Relaxed structures from a DFT study of BCl3 adsorbed on diamond(100)-(2×1), with one H on each dimer atom

They can include metastable forms and reference structures, such as a clean host or a free molecule. Learned potentials proposed many of the starting structures, and made any amorphous part.

A slab (BC128Cl3H32), relaxed in r2SCAN+rVV10 with the first 64 atoms held:
164
Lattice="10.0616 0 0 0 10.0616 0 0 0 29" pbc="T T F"
H 0 0.053 5.001
H 2.515 0.054 5
H 5.031 0.055 5
H 7.546 0.054 5
H 0 2.539 5.028
H 2.516 2.54 5.028
H 5.031 2.541 5.029
H 7.546 2.54 5.028
H 0 5.085 5
H 2.516 5.085 5
H 5.031 5.085 5.001
H 7.546 5.085 5
H 0 7.57 5.028
H 2.517 7.57 5.029
H 5.031 7.57 5.028
H 7.545 7.57 5.029
C 0 0.473 6.012
C 2.515 0.473 6.011
C 5.031 0.474 6.012
C 7.546 0.473 6.011
C 0 2.096 6.029
C 2.515 2.097 6.029
C 5.031 2.097 6.03
C 7.546 2.097 6.029
C 0 5.504 6.012
C 2.515 5.504 6.012
C 5.031 5.504 6.012
C 7.546 5.504 6.012
C 0 7.127 6.03
C 2.516 7.127 6.03
C 5.031 7.127 6.029
C 7.546 7.127 6.03
C 1.258 0.11 6.818
C 3.773 0.11 6.818
C 6.288 0.11 6.818
C 8.804 0.11 6.818
C 1.258 2.446 6.843
C 3.773 2.446 6.844
C 6.289 2.446 6.844
C 8.804 2.446 6.843
C 1.258 5.141 6.818
C 3.773 5.141 6.819
C 6.288 5.141 6.819
C 8.804 5.141 6.818
C 1.258 7.477 6.843
C 3.774 7.477 6.843
C 6.288 7.477 6.843
C 8.804 7.477 6.843
C 1.258 3.808 7.638
C 3.773 3.808 7.638
C 6.289 3.808 7.638
C 8.804 3.808 7.638
C 1.258 8.839 7.638
C 3.773 8.839 7.638
C 6.288 8.839 7.638
C 8.804 8.839 7.638
C 1.258 1.258 7.823
C 3.773 1.258 7.823
C 6.288 1.258 7.823
C 8.804 1.258 7.823
C 1.258 6.289 7.823
C 3.773 6.289 7.824
C 6.288 6.289 7.824
C 8.804 6.289 7.823
C 0 3.808 8.563
C 2.515 3.808 8.563
C 5.031 3.808 8.563
C 7.546 3.809 8.563
C 0 8.839 8.563
C 2.515 8.839 8.563
C 5.031 8.84 8.563
C 7.546 8.839 8.563
C 0 1.261 8.675
C 2.515 1.261 8.675
C 5.031 1.261 8.675
C 7.546 1.261 8.675
C 0 6.292 8.675
C 2.515 6.292 8.675
C 5.031 6.292 8.675
C 7.546 6.292 8.675
C 0 2.556 9.457
C 2.515 2.556 9.457
C 5.031 2.556 9.457
C 7.546 2.556 9.457
C 0 7.586 9.456
C 2.515 7.587 9.457
C 5.031 7.587 9.456
C 7.546 7.587 9.456
C 0 0.009 9.569
C 2.515 0.008 9.569
C 5.031 0.008 9.569
C 7.546 0.008 9.568
C 0 5.039 9.569
C 2.515 5.039 9.569
C 5.031 5.039 9.569
C 7.546 5.039 9.569
C 1.258 2.558 10.308
C 3.773 2.558 10.308
C 6.289 2.558 10.308
C 8.804 2.558 10.308
C 1.258 7.589 10.308
C 3.773 7.589 10.308
C 6.289 7.589 10.307
C 8.804 7.589 10.307
C 1.258 0.009 10.494
C 3.773 0.009 10.494
C 6.288 0.009 10.494
C 8.804 0.009 10.494
C 1.258 5.04 10.494
C 3.773 5.039 10.494
C 6.289 5.04 10.494
C 8.804 5.04 10.494
C 1.258 1.371 11.289
C 3.773 1.371 11.29
C 6.288 1.371 11.289
C 8.804 1.371 11.289
C 1.258 3.707 11.313
C 3.773 3.707 11.313
C 6.288 3.707 11.313
C 8.804 3.707 11.313
C 1.258 6.402 11.289
C 3.773 6.402 11.288
C 6.289 6.402 11.288
C 8.804 6.402 11.289
C 1.258 8.738 11.314
C 3.773 8.737 11.314
C 6.289 8.738 11.312
C 8.804 8.738 11.312
C 0 1.721 12.103
C 2.515 1.722 12.103
C 5.031 1.722 12.103
C 7.546 1.721 12.103
C 0 3.344 12.12
C 2.516 3.344 12.12
C 5.031 3.344 12.119
C 7.546 3.344 12.12
C 0 6.752 12.103
C 2.515 6.752 12.102
C 5.031 6.752 12.099
C 7.546 6.753 12.102
C 0 8.375 12.119
C 2.515 8.374 12.12
C 5.031 8.375 12.12
C 7.547 8.376 12.117
H 0 1.281 13.105
H 2.516 1.281 13.105
H 5.031 1.281 13.105
H 7.546 1.28 13.105
H 0 3.764 13.131
H 2.517 3.764 13.131
H 5.029 3.764 13.13
H 7.546 3.765 13.131
H -0.001 6.311 13.105
H 2.516 6.309 13.104
H 5.029 6.299 13.096
H 7.548 6.311 13.105
H 2.516 8.794 13.132
H 5.031 8.795 13.131
H 7.548 8.798 13.126
H 10.06 8.795 13.131
Cl 5.906 5.056 15.727
B 5.541 6.758 15.77
Cl 3.886 7.296 15.783
Cl 6.832 7.922 15.817

A slab (BC128Cl3H32), relaxed in r2SCAN+rVV10 with the first 64 atoms held:
164
Lattice="10.0616 0 0 0 10.0616 0 0 0 29" pbc="T T F"
H 0 0.053 5.001
H 2.515 0.054 5
H 5.031 0.055 5
H 7.546 0.054 5
H 0 2.539 5.028
H 2.516 2.54 5.028
H 5.031 2.541 5.029
H 7.546 2.54 5.028
H 0 5.085 5
H 2.516 5.085 5
H 5.031 5.085 5.001
H 7.546 5.085 5
H 0 7.57 5.028
H 2.517 7.57 5.029
H 5.031 7.57 5.028
H 7.545 7.57 5.029
C 0 0.473 6.012
C 2.515 0.473 6.011
C 5.031 0.474 6.012
C 7.546 0.473 6.011
C 0 2.096 6.029
C 2.515 2.097 6.029
C 5.031 2.097 6.03
C 7.546 2.097 6.029
C 0 5.504 6.012
C 2.515 5.504 6.012
C 5.031 5.504 6.012
C 7.546 5.504 6.012
C 0 7.127 6.03
C 2.516 7.127 6.03
C 5.031 7.127 6.029
C 7.546 7.127 6.03
C 1.258 0.11 6.818
C 3.773 0.11 6.818
C 6.288 0.11 6.818
C 8.804 0.11 6.818
C 1.258 2.446 6.843
C 3.773 2.446 6.844
C 6.289 2.446 6.844
C 8.804 2.446 6.843
C 1.258 5.141 6.818
C 3.773 5.141 6.819
C 6.288 5.141 6.819
C 8.804 5.141 6.818
C 1.258 7.477 6.843
C 3.774 7.477 6.843
C 6.288 7.477 6.843
C 8.804 7.477 6.843
C 1.258 3.808 7.638
C 3.773 3.808 7.638
C 6.289 3.808 7.638
C 8.804 3.808 7.638
C 1.258 8.839 7.638
C 3.773 8.839 7.638
C 6.288 8.839 7.638
C 8.804 8.839 7.638
C 1.258 1.258 7.823
C 3.773 1.258 7.823
C 6.288 1.258 7.823
C 8.804 1.258 7.823
C 1.258 6.289 7.823
C 3.773 6.289 7.824
C 6.288 6.289 7.824
C 8.804 6.289 7.823
C 0 3.808 8.563
C 2.515 3.808 8.563
C 5.031 3.808 8.563
C 7.546 3.809 8.563
C 0 8.839 8.563
C 2.515 8.839 8.563
C 5.03 8.839 8.563
C 7.546 8.839 8.563
C 0 1.261 8.675
C 2.515 1.261 8.675
C 5.031 1.261 8.675
C 7.546 1.261 8.675
C 0 6.292 8.675
C 2.515 6.292 8.675
C 5.03 6.292 8.675
C 7.546 6.292 8.675
C 0 2.556 9.457
C 2.515 2.556 9.457
C 5.031 2.556 9.457
C 7.546 2.556 9.457
C 0 7.587 9.456
C 2.515 7.587 9.457
C 5.03 7.587 9.457
C 7.546 7.586 9.456
C 0 0.008 9.569
C 2.515 0.008 9.569
C 5.031 0.008 9.569
C 7.546 0.008 9.568
C 0 5.039 9.569
C 2.515 5.039 9.569
C 5.031 5.039 9.569
C 7.546 5.039 9.569
C 1.258 2.558 10.309
C 3.773 2.558 10.309
C 6.288 2.558 10.308
C 8.804 2.558 10.308
C 1.258 7.589 10.308
C 3.773 7.589 10.308
C 6.288 7.589 10.307
C 8.804 7.589 10.307
C 1.258 0.009 10.494
C 3.773 0.009 10.494
C 6.288 0.009 10.493
C 8.804 0.009 10.494
C 1.258 5.04 10.494
C 3.773 5.04 10.494
C 6.288 5.04 10.494
C 8.804 5.04 10.494
C 1.258 1.371 11.29
C 3.773 1.371 11.29
C 6.288 1.371 11.289
C 8.804 1.371 11.289
C 1.258 3.707 11.313
C 3.773 3.707 11.314
C 6.288 3.707 11.313
C 8.804 3.707 11.313
C 1.258 6.402 11.288
C 3.773 6.402 11.289
C 6.288 6.402 11.289
C 8.804 6.402 11.288
C 1.258 8.738 11.313
C 3.773 8.738 11.313
C 6.288 8.738 11.312
C 8.804 8.737 11.312
C 0 1.721 12.103
C 2.515 1.721 12.103
C 5.031 1.721 12.103
C 7.546 1.721 12.102
C 0 3.344 12.12
C 2.515 3.344 12.12
C 5.031 3.344 12.12
C 7.546 3.344 12.12
C 0 6.752 12.101
C 2.515 6.752 12.103
C 5.031 6.753 12.103
C 7.546 6.752 12.103
C 0 8.374 12.12
C 2.515 8.375 12.12
C 5.031 8.376 12.119
C 7.546 8.374 12.116
H 2.515 1.28 13.105
H 5.032 1.28 13.105
H 7.545 1.279 13.104
H 10.061 1.28 13.106
H -0.001 3.764 13.131
H 2.515 3.763 13.131
H 5.031 3.763 13.132
H 7.546 3.764 13.131
H 0.001 6.309 13.101
H 2.514 6.311 13.105
H 5.031 6.311 13.105
H 7.545 6.309 13.104
H -0.001 8.793 13.132
H 2.515 8.794 13.132
H 5.031 8.797 13.129
H 7.545 8.806 13.122
Cl 9.101 7.097 15.784
Cl 6.153 7.705 15.774
B 7.803 8.255 15.777
Cl 8.161 9.96 15.791

A slab (BC128Cl3H32), relaxed in r2SCAN+rVV10 with the first 64 atoms held:
164
Lattice="10.0616 0 0 0 10.0616 0 0 0 29" pbc="T T F"
H 0 0.053 5.001
H 2.515 0.054 5
H 5.031 0.055 5
H 7.546 0.054 5
H 0 2.539 5.028
H 2.516 2.54 5.028
H 5.031 2.541 5.029
H 7.546 2.54 5.028
H 0 5.085 5
H 2.516 5.085 5
H 5.031 5.085 5.001
H 7.546 5.085 5
H 0 7.57 5.028
H 2.517 7.57 5.029
H 5.031 7.57 5.028
H 7.545 7.57 5.029
C 0 0.473 6.012
C 2.515 0.473 6.011
C 5.031 0.474 6.012
C 7.546 0.473 6.011
C 0 2.096 6.029
C 2.515 2.097 6.029
C 5.031 2.097 6.03
C 7.546 2.097 6.029
C 0 5.504 6.012
C 2.515 5.504 6.012
C 5.031 5.504 6.012
C 7.546 5.504 6.012
C 0 7.127 6.03
C 2.516 7.127 6.03
C 5.031 7.127 6.029
C 7.546 7.127 6.03
C 1.258 0.11 6.818
C 3.773 0.11 6.818
C 6.288 0.11 6.818
C 8.804 0.11 6.818
C 1.258 2.446 6.843
C 3.773 2.446 6.844
C 6.289 2.446 6.844
C 8.804 2.446 6.843
C 1.258 5.141 6.818
C 3.773 5.141 6.819
C 6.288 5.141 6.819
C 8.804 5.141 6.818
C 1.258 7.477 6.843
C 3.774 7.477 6.843
C 6.288 7.477 6.843
C 8.804 7.477 6.843
C 1.258 3.808 7.638
C 3.773 3.808 7.638
C 6.289 3.808 7.638
C 8.804 3.808 7.638
C 1.258 8.839 7.638
C 3.773 8.839 7.638
C 6.288 8.839 7.638
C 8.804 8.839 7.638
C 1.258 1.258 7.823
C 3.773 1.258 7.823
C 6.288 1.258 7.823
C 8.804 1.258 7.823
C 1.258 6.289 7.823
C 3.773 6.289 7.824
C 6.288 6.289 7.824
C 8.804 6.289 7.823
C 0 3.809 8.563
C 2.515 3.809 8.563
C 5.031 3.809 8.563
C 7.546 3.809 8.563
C 0 8.839 8.563
C 2.515 8.839 8.563
C 5.031 8.839 8.563
C 7.546 8.839 8.563
C 0 1.261 8.675
C 2.515 1.261 8.675
C 5.031 1.261 8.675
C 7.546 1.261 8.675
C 0 6.292 8.675
C 2.515 6.292 8.675
C 5.031 6.292 8.675
C 7.546 6.292 8.675
C 0 2.556 9.456
C 2.515 2.556 9.456
C 5.031 2.555 9.456
C 7.546 2.555 9.456
C 0 7.587 9.457
C 2.515 7.587 9.457
C 5.031 7.587 9.457
C 7.546 7.587 9.457
C 0 0.008 9.569
C 2.515 0.008 9.569
C 5.031 0.008 9.569
C 7.546 0.008 9.569
C 0 5.039 9.569
C 2.515 5.039 9.569
C 5.031 5.039 9.569
C 7.546 5.039 9.569
C 1.257 2.558 10.307
C 3.773 2.558 10.307
C 6.289 2.558 10.307
C 8.804 2.558 10.308
C 1.258 7.589 10.309
C 3.773 7.589 10.309
C 6.289 7.589 10.308
C 8.804 7.589 10.308
C 1.258 0.009 10.494
C 3.773 0.009 10.494
C 6.288 0.009 10.495
C 8.804 0.009 10.494
C 1.258 5.04 10.494
C 3.773 5.04 10.494
C 6.289 5.04 10.493
C 8.804 5.04 10.494
C 1.257 1.371 11.288
C 3.773 1.371 11.289
C 6.289 1.371 11.289
C 8.804 1.371 11.289
C 1.258 3.707 11.313
C 3.772 3.707 11.312
C 6.289 3.707 11.311
C 8.804 3.707 11.312
C 1.258 6.402 11.289
C 3.773 6.402 11.289
C 6.289 6.402 11.289
C 8.804 6.402 11.289
C 1.258 8.738 11.313
C 3.773 8.738 11.314
C 6.289 8.738 11.313
C 8.804 8.738 11.313
C 0 1.722 12.102
C 2.515 1.721 12.101
C 5.031 1.722 12.103
C 7.546 1.722 12.103
C 0 3.344 12.12
C 2.515 3.343 12.119
C 5.031 3.344 12.115
C 7.546 3.345 12.119
C 0 6.752 12.103
C 2.515 6.752 12.103
C 5.031 6.752 12.103
C 7.546 6.752 12.103
C 0 8.375 12.12
C 2.515 8.375 12.12
C 5.031 8.375 12.12
C 7.546 8.375 12.12
H 0.001 1.28 13.105
H 2.514 1.277 13.101
H 5.032 1.281 13.105
H 7.545 1.282 13.106
H 0 3.764 13.131
H 2.514 3.763 13.131
H 5.033 3.776 13.121
H 7.546 3.767 13.129
H 0 6.311 13.105
H 2.516 6.31 13.105
H 5.032 6.311 13.104
H 7.545 6.311 13.105
H 0 8.794 13.131
H 2.516 8.795 13.131
H 5.031 8.794 13.132
H 7.546 8.794 13.131
Cl 4.102 5.027 15.731
Cl 3.385 2.1 15.782
Cl 6.279 2.939 15.812
B 4.59 3.355 15.769

A slab (BC128Cl3H32), relaxed in r2SCAN+rVV10 with the first 64 atoms held:
164
Lattice="10.0616 0 0 0 10.0616 0 0 0 29" pbc="T T F"
H 0 0.053 5.001
H 2.515 0.054 5
H 5.031 0.055 5
H 7.546 0.054 5
H 0 2.539 5.028
H 2.516 2.54 5.028
H 5.031 2.541 5.029
H 7.546 2.54 5.028
H 0 5.085 5
H 2.516 5.085 5
H 5.031 5.085 5.001
H 7.546 5.085 5
H 0 7.57 5.028
H 2.517 7.57 5.029
H 5.031 7.57 5.028
H 7.545 7.57 5.029
C 0 0.473 6.012
C 2.515 0.473 6.011
C 5.031 0.474 6.012
C 7.546 0.473 6.011
C 0 2.096 6.029
C 2.515 2.097 6.029
C 5.031 2.097 6.03
C 7.546 2.097 6.029
C 0 5.504 6.012
C 2.515 5.504 6.012
C 5.031 5.504 6.012
C 7.546 5.504 6.012
C 0 7.127 6.03
C 2.516 7.127 6.03
C 5.031 7.127 6.029
C 7.546 7.127 6.03
C 1.258 0.11 6.818
C 3.773 0.11 6.818
C 6.288 0.11 6.818
C 8.804 0.11 6.818
C 1.258 2.446 6.843
C 3.773 2.446 6.844
C 6.289 2.446 6.844
C 8.804 2.446 6.843
C 1.258 5.141 6.818
C 3.773 5.141 6.819
C 6.288 5.141 6.819
C 8.804 5.141 6.818
C 1.258 7.477 6.843
C 3.774 7.477 6.843
C 6.288 7.477 6.843
C 8.804 7.477 6.843
C 1.258 3.808 7.638
C 3.773 3.808 7.638
C 6.289 3.808 7.638
C 8.804 3.808 7.638
C 1.258 8.839 7.638
C 3.773 8.839 7.638
C 6.288 8.839 7.638
C 8.804 8.839 7.638
C 1.258 1.258 7.823
C 3.773 1.258 7.823
C 6.288 1.258 7.823
C 8.804 1.258 7.823
C 1.258 6.289 7.823
C 3.773 6.289 7.824
C 6.288 6.289 7.824
C 8.804 6.289 7.823
C 0 3.809 8.563
C 2.516 3.809 8.563
C 5.031 3.808 8.564
C 7.546 3.809 8.563
C 0 8.839 8.563
C 2.515 8.839 8.563
C 5.03 8.839 8.563
C 7.546 8.839 8.563
C 0 1.261 8.675
C 2.516 1.261 8.675
C 5.031 1.261 8.675
C 7.546 1.261 8.675
C 0 6.292 8.675
C 2.515 6.292 8.675
C 5.03 6.292 8.675
C 7.546 6.292 8.675
C 0 2.556 9.456
C 2.516 2.556 9.457
C 5.031 2.555 9.457
C 7.546 2.556 9.457
C 0 7.586 9.456
C 2.515 7.587 9.457
C 5.03 7.587 9.457
C 7.546 7.586 9.456
C 0 0.008 9.568
C 2.516 0.008 9.569
C 5.031 0.008 9.569
C 7.546 0.008 9.568
C 0 5.039 9.569
C 2.515 5.039 9.569
C 5.031 5.039 9.569
C 7.546 5.039 9.569
C 1.258 2.558 10.308
C 3.773 2.558 10.309
C 6.289 2.558 10.308
C 8.804 2.558 10.308
C 1.258 7.589 10.308
C 3.773 7.589 10.309
C 6.288 7.589 10.307
C 8.804 7.589 10.307
C 1.258 0.009 10.494
C 3.773 0.009 10.494
C 6.288 0.009 10.493
C 8.804 0.009 10.493
C 1.258 5.04 10.494
C 3.773 5.04 10.495
C 6.289 5.04 10.495
C 8.804 5.04 10.494
C 1.258 1.371 11.288
C 3.773 1.371 11.289
C 6.289 1.371 11.289
C 8.804 1.371 11.289
C 1.258 3.707 11.313
C 3.773 3.707 11.314
C 6.289 3.707 11.314
C 8.804 3.707 11.313
C 1.258 6.402 11.289
C 3.773 6.402 11.29
C 6.288 6.402 11.289
C 8.804 6.402 11.289
C 1.258 8.738 11.313
C 3.773 8.738 11.313
C 6.288 8.738 11.311
C 8.805 8.738 11.312
C 0.001 1.721 12.101
C 2.515 1.721 12.102
C 5.031 1.721 12.103
C 7.547 1.721 12.103
C 0 3.343 12.119
C 2.515 3.344 12.12
C 5.031 3.344 12.12
C 7.546 3.344 12.12
C 0 6.753 12.103
C 2.515 6.752 12.103
C 5.031 6.753 12.103
C 7.546 6.753 12.102
C 0 8.375 12.119
C 2.515 8.375 12.12
C 5.031 8.375 12.119
C 7.546 8.375 12.115
H 0.002 1.279 13.101
H 2.514 1.279 13.105
H 5.032 1.28 13.105
H 7.546 1.282 13.106
H 0 3.762 13.131
H 2.515 3.763 13.131
H 5.031 3.763 13.132
H 7.547 3.762 13.132
H 0 6.313 13.105
H 2.515 6.312 13.106
H 5.032 6.313 13.106
H 7.545 6.314 13.105
H 0.002 8.795 13.13
H 2.514 8.795 13.131
H 5.032 8.794 13.13
H 7.543 8.799 13.124
Cl 9.388 0.394 15.748
Cl 8.585 7.551 15.775
B 8.147 9.234 15.768
Cl 6.471 9.705 15.793
